Crystal record: Mn2Pd3Ag4Au2 (C2/m)

Mn2Pd3Ag4Au2 was derived from Mn2Pd3Au6 (C2/m; itself a constructed crystal) by replacing 66.7% of the Au by Ag in an ordered pattern.

How was it computed?
PBEsol: plane-wave DFT (our DFT code), gave the structure
HSE06: hybrid DFT (our DFT code), at the PBEsol geometry
PET-OMat-S: machine-learned potential, relaxed for itself

Computing times, on virtual CPUs of a shared AMD EPYC server
Method | k-points | One run
PBEsol (our DFT code) | 9×9×3 | 2.4 min on 2 CPUs
r2SCAN (our DFT code) | 9×9×3 | 2.5 min on 2 CPUs
OFR2 (VASP) | 9×9×3 | not given
HSE06 (our DFT code) | 9×9×3 | 3.2 min on 16 CPUs
PET-OMat-S | n/a | 1.6 s on 1 CPU
PBEsol+DMFT (w2dynamics) | 10×10×10 | not given
One run is the wall time to compute the 11-atom cell from scratch, at fixed geometry with those k-points, plus any analysis of its bands, orbitals and charges, which differs between methods. DMFT's k-points and times are for primitive cells, which can have fewer atoms, and one run covers its bands and all the iterations of its loop.

The formation energy's elemental references include antiferromagnetic fcc Mn. HSE06 tends to make a metal's bands too wide and its moments too large, so a GGA is often nearer to measurement. Bulk Mn2Pd3Ag4Au2 was computed with parallel spins. At its relaxed geometry under PBEsol, the lower of two antiparallel starts ends within 15 meV per magnetic atom, so the true order is left open.

Where are the atoms?
The crystal is monoclinic (C2/m). Its primitive cell in POSCAR format:
Mn2Pd3Ag4Au2
1.0
4.4034 -1.9784 -0.0474
4.4034 1.9784 -0.0474
-2.7642 0 9.8773
Mn Pd Ag Au
2 3 4 2
Direct
0.1824 0.1824 0.2735
0.8176 0.8176 0.7265
0 0 0
0.0943 0.0943 0.6393
0.9057 0.9057 0.3607
0.2733 0.2733 0.9082
0.7267 0.7267 0.0918
0.3632 0.3632 0.543
0.6368 0.6368 0.457
0.4585 0.4585 0.1847
0.5415 0.5415 0.8153

What is known of its stability?
At 0 K, PET-OMat-S finds no imaginary vibration in a supercell of 44 atoms. Its PBEsol energy of mixing from Mn2Pd3Au6 and Mn2Pd3Ag6 in the C2/m structure is −21 meV/atom.

What does the calculation predict?
Formation energy (eV/atom): PBEsol gives −0.062, PET-OMat-S gives −0.122
Spin moment per atom (μB): PBEsol gives 0.78, HSE06 gives 0.84
Volume per atom (Å³): PBEsol gives 15.60, PET-OMat-S gives 16.51
Bulk modulus (GPa): PET-OMat-S gives 115

It has no band gap in PBEsol. It has none in HSE06 either. Dynamical mean-field theory (PBEsol+DMFT in w2dynamics; U = 6 eV and J = 0.76 eV on Mn d; U = 5.1 eV and J = 0.7 eV on Pd d) describes the paramagnet at 600 K. Such results depend on U and J. The paramagnet is a metal whose carriers scatter strongly off the large moments of Mn, so no mass enhancement is given. It has unscreened d moments of up to 4.0 μB.